Relaxed point defects in InLuO3 (Ibca)

Each is one defect in a periodic cell, named by the atoms that it adds and removes. Nearby atoms may have rearranged, and its site needn't be the most stable one. Unless it was free, the lattice is the bulk crystal's, which may come from another functional.

O in place of one In atom (In15Lu16O49, charge -3), loosely relaxed in r2SCAN:
80
Lattice="10.2553 0 0 0 0 -10.273 0 10.2838 0" pbc="T T T"
Lu 7.683 0.334 -10.252
Lu 2.618 9.938 -10.193
Lu 0.024 7.703 -9.959
Lu 5.114 2.488 -9.851
O 3.354 1.417 -9.317
O 1.546 6.345 -9.171
O 3.811 8.441 -9.172
O 1.105 3.581 -9.06
O 6.718 3.941 -9.134
O 6.286 6.729 -9.051
O 8.66 8.99 -9.15
O 9.212 1.555 -9.046
O 6.461 1.191 -8.775
O 3.93 4.094 -8.721
O 9.053 6.2 -8.739
O 1.152 9.171 -8.708
In 7.665 2.541 -7.721
In 2.548 2.568 -7.745
In 0.332 5.108 -7.724
In 5.481 5.156 -7.714
In 7.764 7.631 -7.739
In 2.53 7.682 -7.728
In 9.889 10.269 -7.713
O 6.407 9.104 -6.776
O 1.159 1.083 -6.745
O 9.012 4.026 -6.741
O 3.938 6.213 -6.721
O 6.261 3.593 -6.382
O 1.047 6.66 -6.401
O 9.123 8.689 -6.395
O 8.663 1.247 -6.276
O 1.528 3.922 -6.285
O 6.727 6.427 -6.298
O 3.74 1.918 -6.225
O 3.17 8.76 -6.083
O 5.602 10.148 -6.054
Lu 0.014 2.557 -5.502
Lu 5.039 7.869 -5.545
Lu 2.635 0.339 -5.257
Lu 7.686 4.828 -5.157
Lu 2.588 5.477 -5.169
Lu 7.633 9.976 -5.156
Lu 5.147 2.528 -4.833
Lu 0.035 7.749 -4.795
O 3.563 3.911 -3.999
O 8.708 6.397 -4.028
O 6.789 1.275 -3.93
O 1.149 1.586 -3.933
O 9.151 3.586 -3.906
O 4.03 6.733 -3.911
O 6.264 8.647 -3.862
O 1.551 9.093 -3.943
O 3.958 1.063 -3.568
O 6.362 4.059 -3.573
O 1.24 6.261 -3.575
O 9.029 9.19 -3.561
In 0.358 0.007 -2.582
In 2.618 2.526 -2.593
In 7.692 2.587 -2.55
In 4.781 5.14 -2.6
In 9.948 5.14 -2.597
In 7.7 7.705 -2.585
In 2.594 7.758 -2.593
In 5.514 10.274 -2.579
O 9.043 1.107 -1.59
O 1.238 4.024 -1.616
O 6.352 6.217 -1.598
O 3.943 9.2 -1.594
O 4.044 3.558 -1.267
O 9.151 6.7 -1.279
O 1.577 1.212 -1.205
O 6.236 1.571 -1.245
O 3.538 6.37 -1.188
O 1.14 8.696 -1.236
O 8.7 3.886 -1.143
O 6.738 9.02 -1.134
Lu 0.04 2.539 -0.377
Lu 5.111 7.71 -0.352
Lu 2.593 4.791 -0.025
Lu 7.686 5.457 -0.03

O in place of one In atom (In15Lu16O49, charge -5), loosely relaxed in r2SCAN:
80
Lattice="10.2553 0 0 0 0 -10.273 0 10.2838 0" pbc="T T T"
Lu 7.692 0.332 -10.263
Lu 7.733 5.494 -10.254
Lu 2.632 4.769 -10.239
Lu 0.06 7.654 -9.95
Lu 2.666 9.955 -9.954
Lu 5.224 2.58 -9.934
O 3.422 1.633 -9.727
O 1.535 6.287 -9.178
O 3.762 8.211 -9.228
O 8.613 8.993 -9.171
O 9.2 1.558 -9.055
O 6.81 3.964 -9.098
O 6.289 6.719 -9.063
O 1.164 3.493 -9.016
O 6.461 1.21 -8.803
O 4.008 4.073 -8.725
O 9.059 6.237 -8.676
O 0.985 9.103 -8.737
In 2.613 2.257 -7.866
O 2.942 0.002 -7.711
In 7.685 2.542 -7.707
In 0.423 5.139 -7.709
In 5.502 5.14 -7.707
In 7.685 7.737 -7.71
In 9.854 10.282 -7.71
In 2.614 8.024 -7.55
O 0.983 1.173 -6.677
O 9.059 4.044 -6.738
O 4.006 6.209 -6.691
O 6.464 9.07 -6.614
O 6.291 3.56 -6.354
O 1.165 6.787 -6.401
O 9.201 8.723 -6.362
O 6.809 6.317 -6.317
O 8.611 1.287 -6.245
O 3.761 2.07 -6.187
O 1.536 3.992 -6.239
O 3.427 8.654 -5.695
Lu 2.668 0.326 -5.463
Lu 0.06 2.625 -5.469
Lu 5.224 7.702 -5.482
Lu 7.732 4.787 -5.161
Lu 2.634 5.509 -5.176
Lu 7.693 9.948 -5.152
Lu 5.112 2.607 -4.764
Lu 0.061 7.748 -4.779
O 6.744 1.253 -3.999
O 3.544 3.936 -3.957
O 8.711 6.393 -4.023
O 1.545 9.114 -3.974
O 1.179 1.615 -3.909
O 9.162 3.59 -3.859
O 4.1 6.694 -3.835
O 6.286 8.699 -3.841
O 3.958 1.064 -3.596
O 6.397 4.066 -3.554
O 1.257 6.264 -3.567
O 9.051 9.175 -3.534
In 7.722 2.567 -2.576
In 4.8 5.141 -2.572
In 9.977 5.14 -2.571
In 7.723 7.715 -2.565
In 2.635 7.796 -2.593
In 0.417 10.281 -2.571
In 5.48 10.282 -2.572
In 2.635 2.484 -2.547
O 9.05 1.106 -1.609
O 1.257 4.016 -1.577
O 6.397 6.214 -1.589
O 3.959 9.217 -1.547
O 6.284 1.581 -1.301
O 4.102 3.588 -1.309
O 9.16 6.689 -1.284
O 1.542 1.165 -1.17
O 3.544 6.343 -1.185
O 1.179 8.665 -1.234
O 8.711 3.888 -1.12
O 6.743 9.027 -1.142
Lu 0.06 2.533 -0.363
Lu 5.112 7.674 -0.38

O in place of one In atom (In15Lu16O49, charge -2, atomic moments summing to 0.9 μB), loosely relaxed in r2SCAN:
80
Lattice="10.2553 0 0 0 0 -10.273 0 10.2838 0" pbc="T T T"
Lu 7.695 0.336 -10.261
Lu 2.61 9.929 -10.188
Lu 0.028 7.696 -9.958
Lu 5.118 2.485 -9.853
O 3.362 1.403 -9.316
O 1.552 6.34 -9.169
O 3.812 8.431 -9.164
O 9.226 1.544 -9.05
O 1.113 3.568 -9.058
O 6.713 3.95 -9.139
O 8.641 8.981 -9.137
O 6.292 6.745 -9.039
O 6.485 1.195 -8.762
O 3.932 4.083 -8.721
O 9.063 6.181 -8.749
O 1.144 9.165 -8.695
In 2.558 2.545 -7.748
In 7.685 2.564 -7.738
In 0.352 5.097 -7.733
In 5.477 5.151 -7.73
In 7.804 7.588 -7.748
In 2.533 7.681 -7.727
In 9.891 10.274 -7.718
O 6.248 9.254 -6.796
O 1.168 1.068 -6.729
O 9.022 4.033 -6.742
O 3.932 6.171 -6.699
O 6.264 3.616 -6.383
O 1.045 6.66 -6.402
O 9.068 8.694 -6.385
O 8.662 1.249 -6.275
O 3.805 1.854 -6.264
O 1.549 3.895 -6.292
O 6.726 6.486 -6.282
O 3.228 8.758 -6.082
O 5.572 10.238 -6.071
Lu 0.017 2.56 -5.497
Lu 5.001 7.749 -5.502
Lu 2.627 0.323 -5.239
Lu 7.699 4.832 -5.158
Lu 2.557 5.449 -5.157
Lu 7.707 9.999 -5.101
Lu 5.151 2.556 -4.819
Lu 0.03 7.735 -4.8
O 3.561 3.897 -4.002
O 8.691 6.415 -4.027
O 6.79 1.281 -3.94
O 1.158 1.583 -3.935
O 9.151 3.596 -3.91
O 4.016 6.707 -3.898
O 6.254 8.698 -3.937
O 1.55 9.084 -3.943
O 3.965 1.068 -3.579
O 6.365 4.065 -3.575
O 1.227 6.265 -3.572
O 9.037 9.201 -3.564
In 0.373 0.011 -2.573
In 5.501 0.004 -2.566
In 2.616 2.525 -2.586
In 4.781 5.122 -2.58
In 9.941 5.142 -2.589
In 2.583 7.746 -2.573
In 7.685 7.712 -2.597
In 7.695 2.594 -2.545
O 9.047 1.109 -1.599
O 1.238 4.026 -1.616
O 6.346 6.23 -1.61
O 3.939 9.197 -1.596
O 4.047 3.546 -1.266
O 9.144 6.711 -1.284
O 1.584 1.205 -1.205
O 6.24 1.569 -1.245
O 3.542 6.364 -1.186
O 1.138 8.694 -1.234
O 6.732 9.028 -1.165
O 8.696 3.889 -1.142
Lu 0.042 2.54 -0.38
Lu 5.108 7.707 -0.357
Lu 2.595 4.785 -0.024
Lu 7.682 5.463 -0.043

O in place of one In atom (In15Lu16O49, charge -4, atomic moments summing to 0.8 μB), loosely relaxed in r2SCAN:
80
Lattice="10.2553 0 0 0 0 -10.273 0 10.2838 0" pbc="T T T"
Lu 7.693 0.339 -10.265
Lu 2.626 4.786 -10.253
Lu 7.733 5.494 -10.259
Lu 2.649 9.964 -10.043
Lu 5.202 2.567 -9.922
Lu 0.054 7.685 -9.925
O 3.394 1.618 -9.619
O 3.823 8.335 -9.187
O 8.638 9.005 -9.164
O 9.207 1.563 -9.053
O 6.793 3.959 -9.109
O 1.584 6.341 -9.131
O 6.293 6.722 -9.055
O 1.134 3.554 -9.039
O 6.458 1.206 -8.8
O 3.991 4.091 -8.717
O 9.064 6.247 -8.678
O 1.051 9.128 -8.688
In 2.607 2.439 -7.809
O 2.855 0.005 -7.716
In 7.683 2.54 -7.713
In 0.397 5.138 -7.709
In 5.516 5.14 -7.708
In 7.683 7.741 -7.702
In 9.844 10.283 -7.708
In 2.607 7.835 -7.61
O 1.048 1.149 -6.72
O 9.064 4.034 -6.736
O 3.99 6.189 -6.699
O 6.457 9.076 -6.616
O 6.293 3.558 -6.361
O 1.132 6.723 -6.377
O 9.207 8.718 -6.363
O 8.636 1.275 -6.252
O 1.584 3.938 -6.284
O 6.791 6.322 -6.306
O 3.824 1.944 -6.231
O 3.389 8.662 -5.805
Lu 0.053 2.596 -5.49
Lu 5.199 7.715 -5.496
Lu 2.65 0.317 -5.375
Lu 7.732 4.787 -5.157
Lu 2.626 5.493 -5.162
Lu 7.692 9.941 -5.15
Lu 5.126 2.588 -4.78
Lu 0.054 7.739 -4.772
O 6.747 1.251 -4.003
O 3.551 3.914 -3.974
O 8.708 6.389 -4.011
O 1.556 9.098 -3.955
O 1.179 1.592 -3.929
O 9.179 3.579 -3.876
O 4.084 6.691 -3.847
O 6.275 8.696 -3.847
O 3.954 1.058 -3.592
O 6.395 4.061 -3.555
O 1.259 6.258 -3.557
O 9.052 9.171 -3.533
In 2.629 2.499 -2.562
In 7.721 2.567 -2.582
In 4.806 5.141 -2.573
In 9.969 5.141 -2.571
In 7.722 7.714 -2.562
In 2.629 7.781 -2.58
In 0.403 10.282 -2.57
In 5.488 10.282 -2.573
O 9.051 1.111 -1.61
O 1.259 4.023 -1.586
O 6.396 6.22 -1.588
O 3.955 9.222 -1.552
O 6.274 1.583 -1.297
O 4.085 3.592 -1.298
O 9.179 6.702 -1.266
O 1.556 1.184 -1.187
O 3.552 6.365 -1.169
O 1.179 8.688 -1.212
O 8.708 3.892 -1.133
O 6.747 9.03 -1.14
Lu 0.054 2.542 -0.37
Lu 5.126 7.693 -0.363

Lu in place of one O atom (In16Lu17O47, charge +1), loosely relaxed in r2SCAN:
80
Lattice="10.2553 0 0 0 0 -10.273 0 10.2838 0" pbc="T T T"
Lu 5.218 2.572 -9.942
Lu 0.041 7.745 -9.924
O 3.852 1.028 -9.294
O 6.898 3.82 -9.212
O 0.926 4.081 -9.184
O 8.733 9.066 -9.154
O 1.808 6.466 -9.095
O 6.4 6.819 -9.105
O 9.234 1.587 -9
O 4.017 8.624 -8.981
O 6.45 1.07 -8.691
O 9.021 6.354 -8.735
O 1.232 9.242 -8.691
In 5.561 5.104 -7.912
In 2.697 2.095 -7.788
Lu 2.685 4.872 -7.793
In 7.703 2.498 -7.681
In 7.693 7.765 -7.718
In 4.932 10.16 -7.745
In 9.907 10.281 -7.681
In 10.23 5.234 -7.585
In 2.492 7.896 -7.597
O 8.954 3.964 -6.671
O 6.381 9.116 -6.678
O 1.243 0.972 -6.617
O 3.717 6.2 -6.525
O 6.264 3.487 -6.393
O 6.676 6.324 -6.376
O 1.044 6.712 -6.378
O 9.132 8.704 -6.38
O 4.179 1.312 -6.331
O 8.707 1.221 -6.244
O 1.477 4.067 -6.175
O 3.586 8.973 -6.195
Lu 0.041 2.549 -5.466
Lu 5.141 7.626 -5.47
Lu 7.607 4.778 -5.15
Lu 2.631 0.28 -5.072
Lu 7.685 9.953 -5.114
Lu 5.133 2.544 -4.812
Lu 2.463 5.498 -4.834
Lu 10.209 7.746 -4.761
O 6.716 1.244 -3.987
O 8.6 6.404 -4.035
O 1.576 9.028 -3.999
O 1.14 1.548 -3.865
O 9.102 3.552 -3.942
O 3.539 3.866 -3.937
O 6.232 8.69 -3.888
O 4.019 6.713 -3.841
O 3.936 1.102 -3.494
O 6.321 4.017 -3.547
O 9.029 9.207 -3.532
O 1.13 6.344 -3.412
In 5.506 0 -2.552
In 7.706 2.563 -2.589
In 4.827 5.134 -2.556
In 9.785 5.145 -2.634
In 7.683 7.734 -2.557
In 2.596 7.82 -2.581
In 0.334 0.028 -2.548
In 2.594 2.491 -2.543
O 1.138 3.977 -1.822
O 9.066 1.148 -1.575
O 6.351 6.239 -1.589
O 3.946 9.193 -1.584
O 9.168 6.743 -1.252
O 1.115 8.748 -1.251
O 6.26 1.606 -1.243
O 8.672 3.909 -1.2
O 3.544 6.463 -1.214
O 3.946 3.63 -1.122
O 6.73 9.056 -1.128
O 1.607 1.291 -1.047
Lu 2.342 4.945 -0.442
Lu 10.25 2.63 -0.314
Lu 5.144 7.706 -0.332
Lu 7.75 0.339 -0.011
Lu 7.73 5.499 -0.046
Lu 2.606 9.921 -0.029

Lu in place of one O atom (In16Lu17O47, charge +3), loosely relaxed in r2SCAN:
80
Lattice="10.2553 0 0 0 0 -10.273 0 10.2838 0" pbc="T T T"
Lu 5.202 2.585 -9.953
Lu 10.253 7.759 -9.96
O 3.608 1.281 -9.182
O 6.838 3.832 -9.18
O 8.679 9.048 -9.152
O 1.699 6.398 -9.134
O 6.308 6.745 -9.055
O 9.216 1.595 -8.996
O 1.387 3.679 -9.046
O 4.003 8.746 -8.985
O 9.007 6.309 -8.764
O 6.369 1.085 -8.708
O 1.199 9.241 -8.704
Lu 2.727 5.056 -7.805
In 5.62 5.056 -7.789
In 2.448 2.166 -7.719
In 7.702 2.484 -7.685
In 0 5.205 -7.655
In 7.653 7.751 -7.721
In 9.844 10.247 -7.689
In 4.867 10.27 -7.691
In 2.484 7.988 -7.607
O 9.028 3.966 -6.672
O 6.371 9.174 -6.691
O 1.173 0.974 -6.641
O 3.829 6.29 -6.599
O 4.01 1.515 -6.388
O 6.32 3.478 -6.372
O 1.137 6.581 -6.409
O 9.146 8.65 -6.394
O 1.747 3.853 -6.329
O 6.703 6.337 -6.33
O 8.702 1.218 -6.239
O 3.594 9.052 -6.205
Lu 5.169 7.687 -5.466
Lu 0.01 2.533 -5.443
Lu 2.599 0.304 -5.053
Lu 7.646 4.784 -5.116
Lu 7.703 9.939 -5.105
Lu 5.137 2.553 -4.797
Lu 2.526 5.484 -4.843
Lu 10.229 7.705 -4.774
O 6.721 1.24 -3.992
O 8.631 6.395 -4.02
O 1.584 9.004 -4.018
O 1.126 1.543 -3.871
O 9.116 3.548 -3.921
O 3.548 3.868 -3.916
O 4.019 6.717 -3.87
O 6.251 8.699 -3.879
O 3.943 1.092 -3.531
O 6.33 4.024 -3.545
O 9.06 9.169 -3.548
O 1.17 6.29 -3.438
In 2.599 2.485 -2.558
In 7.697 2.556 -2.58
In 9.792 5.146 -2.613
In 4.849 5.157 -2.559
In 7.692 7.735 -2.559
In 2.607 7.819 -2.577
In 0.331 10.282 -2.56
In 5.508 10.281 -2.562
O 1.109 3.96 -1.776
O 9.061 1.121 -1.569
O 6.343 6.272 -1.587
O 3.941 9.222 -1.568
O 9.152 6.728 -1.253
O 6.241 1.602 -1.242
O 8.671 3.89 -1.158
O 3.56 6.471 -1.199
O 1.136 8.748 -1.242
O 1.599 1.275 -1.105
O 3.964 3.635 -1.148
O 6.731 9.053 -1.126
Lu 2.376 4.916 -0.477
Lu 10.244 2.561 -0.357
Lu 5.146 7.741 -0.317
Lu 7.683 5.487 -0.06
Lu 7.712 0.337 -0.014
Lu 2.596 9.969 -0.032

Lu in place of one O atom (In16Lu17O47, charge +5), loosely relaxed in r2SCAN:
80
Lattice="10.2553 0 0 0 0 -10.273 0 10.2838 0" pbc="T T T"
Lu 5.152 2.495 -10.069
Lu 10.226 7.779 -9.993
O 3.633 1.223 -9.191
O 1.866 3.569 -9.19
O 1.65 6.456 -9.159
O 8.671 9.086 -9.155
O 6.509 3.915 -9.14
O 9.201 1.681 -8.973
O 6.251 6.749 -9.009
O 4.012 8.741 -9.011
O 1.159 9.332 -8.777
O 6.38 1.103 -8.736
O 8.963 6.335 -8.746
In 2.401 2.088 -7.763
Lu 2.487 5.093 -7.799
In 7.628 7.857 -7.757
In 4.869 0.003 -7.721
In 7.63 2.493 -7.685
In 2.438 8.096 -7.72
In 9.812 10.278 -7.695
In 5.842 5.2 -7.602
In 9.969 5.556 -7.228
O 4.055 5.865 -6.674
O 6.347 9.205 -6.696
O 1.141 0.958 -6.631
O 8.908 3.993 -6.636
O 3.977 1.543 -6.424
O 6.26 3.522 -6.354
O 1.525 3.924 -6.351
O 1.309 6.644 -6.413
O 9.21 8.598 -6.405
O 8.649 1.217 -6.264
O 6.877 6.438 -6.236
O 3.566 8.973 -6.231
Lu 5.171 7.672 -5.478
Lu 10.213 2.52 -5.444
Lu 2.6 0.296 -5.064
Lu 7.717 9.914 -5.109
Lu 7.611 4.772 -4.988
Lu 5.136 2.513 -4.775
Lu 2.568 5.398 -4.82
Lu 0.028 7.749 -4.698
O 6.746 1.213 -4.002
O 8.699 6.377 -4.014
O 1.625 9.017 -3.998
O 1.123 1.537 -3.902
O 9.099 3.536 -3.893
O 3.55 3.81 -3.897
O 4.041 6.678 -3.913
O 6.265 8.652 -3.911
O 3.947 1.061 -3.545
O 6.301 3.967 -3.489
O 9.076 9.167 -3.539
O 1.213 6.255 -3.435
In 0.354 0.003 -2.561
In 2.585 2.465 -2.566
In 7.724 2.518 -2.565
In 9.798 5.129 -2.594
In 7.713 7.72 -2.565
In 2.653 7.812 -2.602
In 5.532 10.244 -2.606
In 4.864 5.152 -2.53
O 1.078 3.924 -1.793
O 9.107 1.125 -1.554
O 6.375 6.269 -1.582
O 3.978 9.212 -1.599
O 6.251 1.558 -1.282
O 1.148 8.711 -1.271
O 3.609 6.492 -1.21
O 9.142 6.692 -1.238
O 1.619 1.256 -1.13
O 3.95 3.709 -1.129
O 8.647 3.851 -1.09
O 6.774 9.054 -1.148
Lu 2.319 4.993 -0.551
Lu 0.027 2.548 -0.352
Lu 5.18 7.763 -0.344
Lu 7.662 5.454 -0.05
Lu 2.609 9.951 -0.096
Lu 7.731 0.355 -0.036

Lu in place of one O atom (In16Lu17O47, charge -1), loosely relaxed in r2SCAN:
80
Lattice="10.2553 0 0 0 0 -10.273 0 10.2838 0" pbc="T T T"
Lu 7.706 0.303 -10.233
Lu 7.748 5.496 -10.241
Lu 2.602 9.87 -10.216
Lu 5.054 2.56 -9.981
Lu 0.032 7.705 -9.85
O 0.814 3.863 -9.272
O 6.663 3.905 -9.183
O 1.704 6.493 -9.191
O 3.712 1.118 -9.133
O 8.656 9.002 -9.08
O 9.173 1.567 -9.002
O 6.28 6.714 -9.035
O 4.062 8.633 -9
O 6.353 1.114 -8.734
O 3.847 4.024 -8.688
O 9.107 6.207 -8.607
O 1.216 9.251 -8.588
In 1.669 1.924 -8.464
In 5.509 5.188 -7.766
In 7.593 2.562 -7.742
In 7.698 7.629 -7.677
In 2.61 7.724 -7.693
In 4.853 10.262 -7.694
In 9.788 10.158 -7.569
In 0.456 5.07 -7.494
O 8.899 3.909 -6.709
O 3.878 6.087 -6.672
O 6.343 9.12 -6.706
Lu 3.307 3.397 -6.561
O 6.036 3.579 -6.395
O 8.389 1.202 -6.346
O 4.207 1.482 -6.273
O 6.672 6.339 -6.266
O 8.993 8.527 -6.323
O 3.599 9.055 -6.276
O 1.285 7.065 -6.228
O 0.484 0.236 -5.689
Lu 10.139 2.417 -5.557
Lu 5.123 7.693 -5.472
Lu 2.571 0.334 -5.129
Lu 7.691 4.794 -5.144
Lu 7.709 9.872 -5.108
O 1.93 2.526 -4.984
Lu 2.455 5.756 -4.948
Lu 0.085 7.974 -4.728
Lu 5.296 2.449 -4.626
O 3.828 4.102 -4.434
O 8.686 6.384 -4.021
O 6.818 1.142 -3.894
O 9.184 3.456 -3.926
O 6.244 8.661 -3.873
O 1.809 9.041 -3.863
O 3.997 6.793 -3.824
O 3.961 1.1 -3.483
O 6.43 3.997 -3.513
O 1.139 6.396 -3.42
O 9.047 9.211 -3.438
In 2.355 2.429 -2.682
In 0.426 0.129 -2.565
In 4.806 5.123 -2.62
In 9.862 5.163 -2.622
In 7.714 2.524 -2.542
In 7.738 7.7 -2.546
In 5.498 10.233 -2.514
In 2.57 7.754 -2.428
O 1.179 4.02 -1.739
O 6.365 6.215 -1.584
O 8.978 1.096 -1.526
O 3.957 9.174 -1.509
O 3.923 3.527 -1.4
O 6.231 1.552 -1.226
O 8.568 3.974 -1.237
O 9.169 6.729 -1.194
O 1.095 8.796 -1.168
O 3.569 6.348 -1.142
O 6.741 8.997 -1.104
O 1.584 1.429 -0.351
Lu 10.096 2.651 -0.434
Lu 5.15 7.67 -0.354
Lu 2.494 4.789 -0.038

Lu in place of one O atom (In16Lu17O47, charge -3), loosely relaxed in r2SCAN:
80
Lattice="10.2553 0 0 0 0 -10.273 0 10.2838 0" pbc="T T T"
Lu 7.761 0.354 -10.246
Lu 2.557 4.83 -10.228
Lu 7.683 5.482 -10.157
Lu 2.63 9.941 -10.195
Lu 5.089 2.583 -9.895
Lu 0.048 7.698 -9.848
O 8.981 1.959 -9.282
O 1.673 6.468 -9.167
O 1.096 3.563 -9.147
O 6.663 3.908 -9.087
O 3.536 1.32 -8.995
O 4.102 8.757 -8.991
O 8.711 9.053 -8.988
O 6.24 6.696 -8.948
O 6.352 1.061 -8.743
O 3.976 4.157 -8.724
O 9.099 6.175 -8.58
O 1.279 9.138 -8.594
In 0.756 1.58 -8.529
In 7.677 2.536 -7.727
In 2.643 7.771 -7.698
In 4.892 10.25 -7.67
In 7.648 7.589 -7.642
In 0.479 5.075 -7.471
In 5.422 5.075 -7.489
Lu 2.972 2.892 -7.251
In 9.916 9.83 -7.292
O 3.973 6.47 -6.777
O 6.386 9.106 -6.651
O 9.107 3.765 -6.607
O 8.448 1.029 -6.431
O 4.253 1.411 -6.332
O 6.44 3.478 -6.332
O 6.676 6.305 -6.161
O 1.352 7.174 -6.167
O 8.944 8.335 -6.184
O 3.614 9.119 -6.224
O 3.953 4.113 -5.837
O 1.83 2.355 -5.492
Lu 10.035 2.191 -5.35
Lu 5.127 7.742 -5.423
O 0.39 10.275 -5.343
Lu 2.578 5.631 -5.185
Lu 7.801 4.766 -5.123
Lu 2.604 0.317 -5.043
Lu 7.721 9.863 -5.01
Lu 5.124 2.618 -4.803
Lu 0.169 7.971 -4.604
O 6.762 1.239 -3.988
O 8.687 6.414 -3.951
O 4.047 6.627 -3.851
O 9.191 3.486 -3.829
O 6.233 8.707 -3.795
O 1.921 9.036 -3.739
O 6.325 4.078 -3.574
O 3.969 1.143 -3.541
O 1.227 6.326 -3.501
O 9.054 9.194 -3.327
In 2.492 2.952 -2.954
In 7.587 2.589 -2.561
In 9.867 5.277 -2.591
In 5.466 0.036 -2.531
In 0.501 0.208 -2.504
In 4.814 5.143 -2.485
In 7.727 7.727 -2.483
In 2.613 7.668 -2.409
O 8.93 1.184 -1.63
O 1.127 4.307 -1.517
O 6.368 6.262 -1.519
O 3.986 9.214 -1.482
O 8.465 4.051 -1.271
O 6.21 1.572 -1.208
O 4.03 3.622 -1.188
O 3.617 6.419 -1.056
O 9.13 6.758 -1.131
O 1.165 8.733 -1.13
O 6.757 9.045 -1.056
Lu 10.123 2.783 -0.677
O 1.212 1.162 -0.332
Lu 5.194 7.73 -0.279

Lu in place of one O atom (In16Lu17O47, charge +2, atomic moments summing to 0.8 μB), loosely relaxed in r2SCAN:
80
Lattice="10.2553 0 0 0 0 -10.273 0 10.2838 0" pbc="T T T"
Lu 5.195 2.571 -9.952
Lu 0.021 7.752 -9.943
O 3.724 1.136 -9.224
O 6.836 3.833 -9.186
O 8.709 9.06 -9.152
O 1.088 3.93 -9.124
O 1.771 6.467 -9.138
O 6.348 6.777 -9.069
O 9.206 1.596 -9
O 4.01 8.677 -8.989
O 6.403 1.075 -8.701
O 9.019 6.326 -8.749
O 1.212 9.249 -8.701
Lu 2.69 4.977 -7.811
In 5.603 5.089 -7.819
In 9.894 0.003 -7.691
In 2.686 2.18 -7.701
In 7.686 2.487 -7.677
In 7.688 7.758 -7.72
In 4.908 10.19 -7.725
In 10.232 5.188 -7.622
In 2.482 7.938 -7.617
O 1.255 1.029 -6.667
O 8.96 3.959 -6.667
O 6.386 9.137 -6.685
O 3.805 6.214 -6.57
O 6.271 3.492 -6.376
O 1.1 6.645 -6.409
O 9.158 8.69 -6.392
O 4.148 1.364 -6.327
O 6.705 6.336 -6.343
O 8.716 1.217 -6.244
O 1.563 3.993 -6.238
O 3.582 8.993 -6.205
Lu 0.03 2.55 -5.46
Lu 5.158 7.656 -5.468
Lu 2.616 0.288 -5.068
Lu 7.624 4.779 -5.119
Lu 7.703 9.943 -5.111
Lu 5.14 2.543 -4.783
Lu 2.494 5.49 -4.846
Lu 10.225 7.72 -4.777
O 6.727 1.237 -3.986
O 8.618 6.4 -4.029
O 1.58 9.013 -4.017
O 1.129 1.534 -3.878
O 9.108 3.548 -3.929
O 3.539 3.863 -3.928
O 4.021 6.714 -3.861
O 6.244 8.695 -3.885
O 3.932 1.092 -3.505
O 6.326 4.017 -3.531
O 9.049 9.181 -3.543
O 1.153 6.315 -3.427
In 0.329 0.012 -2.555
In 2.586 2.485 -2.552
In 7.706 2.554 -2.578
In 4.833 5.145 -2.554
In 9.785 5.146 -2.625
In 7.691 7.734 -2.558
In 2.603 7.82 -2.585
In 5.507 10.277 -2.557
O 1.113 3.959 -1.814
O 9.06 1.13 -1.572
O 6.348 6.254 -1.588
O 3.944 9.205 -1.576
O 9.158 6.732 -1.251
O 1.123 8.746 -1.254
O 6.245 1.6 -1.242
O 8.663 3.899 -1.172
O 3.557 6.465 -1.217
O 1.597 1.285 -1.07
O 3.937 3.635 -1.129
O 6.73 9.05 -1.127
Lu 2.336 4.943 -0.475
Lu 10.241 2.604 -0.329
Lu 5.144 7.719 -0.328
Lu 7.701 5.492 -0.051
Lu 7.729 0.336 -0.012
Lu 2.595 9.942 -0.032

Lu in place of one O atom (In16Lu17O47, charge +4, atomic moments summing to 0.6 μB), loosely relaxed in r2SCAN:
80
Lattice="10.2553 0 0 0 0 -10.273 0 10.2838 0" pbc="T T T"
Lu 5.178 2.555 -9.993
Lu 10.246 7.766 -9.966
O 3.609 1.268 -9.185
O 8.675 9.061 -9.157
O 1.526 3.616 -9.116
O 6.691 3.887 -9.141
O 1.681 6.393 -9.132
O 9.197 1.631 -8.987
O 6.283 6.752 -9.027
O 4.008 8.747 -8.995
O 8.993 6.318 -8.751
O 6.366 1.101 -8.714
O 1.189 9.266 -8.727
Lu 2.684 5.038 -7.83
In 2.398 2.125 -7.745
In 7.662 2.5 -7.685
In 5.736 5.169 -7.674
In 7.661 7.8 -7.723
In 2.484 8.016 -7.658
In 4.863 10.281 -7.697
In 9.827 10.263 -7.697
In 10.197 5.301 -7.527
O 8.981 3.977 -6.66
O 6.367 9.196 -6.691
O 1.147 0.958 -6.632
O 3.993 6.12 -6.642
O 3.982 1.536 -6.408
O 6.268 3.531 -6.368
O 1.675 3.87 -6.359
O 1.253 6.595 -6.425
O 9.179 8.648 -6.397
O 8.669 1.23 -6.251
O 6.803 6.402 -6.271
O 3.587 9.015 -6.217
Lu 5.182 7.693 -5.46
Lu 10.242 2.523 -5.443
Lu 2.594 0.295 -5.061
Lu 7.641 4.785 -5.057
Lu 7.714 9.937 -5.103
Lu 5.127 2.542 -4.786
Lu 2.555 5.454 -4.843
Lu 10.25 7.715 -4.757
O 6.726 1.236 -3.996
O 8.659 6.39 -4.007
O 1.597 9.002 -4.013
O 1.122 1.534 -3.887
O 9.107 3.539 -3.908
O 3.546 3.847 -3.905
O 4.028 6.707 -3.887
O 6.264 8.69 -3.883
O 3.942 1.077 -3.541
O 6.317 4.005 -3.521
O 9.073 9.16 -3.55
O 1.19 6.267 -3.448
In 2.59 2.47 -2.564
In 7.701 2.543 -2.57
In 9.79 5.14 -2.607
In 7.705 7.734 -2.556
In 2.62 7.814 -2.586
In 0.338 10.277 -2.562
In 5.513 10.269 -2.576
In 4.851 5.156 -2.544
O 1.08 3.932 -1.802
O 9.068 1.115 -1.568
O 6.353 6.272 -1.58
O 3.952 9.216 -1.579
O 6.234 1.589 -1.252
O 3.575 6.473 -1.201
O 9.151 6.713 -1.242
O 1.141 8.727 -1.25
O 1.6 1.259 -1.121
O 3.937 3.659 -1.13
O 8.651 3.874 -1.123
O 6.744 9.054 -1.132
Lu 2.325 4.941 -0.525
Lu 10.253 2.551 -0.357
Lu 5.154 7.75 -0.331
Lu 7.675 5.479 -0.056
Lu 2.597 9.964 -0.056
Lu 7.712 0.347 -0.019
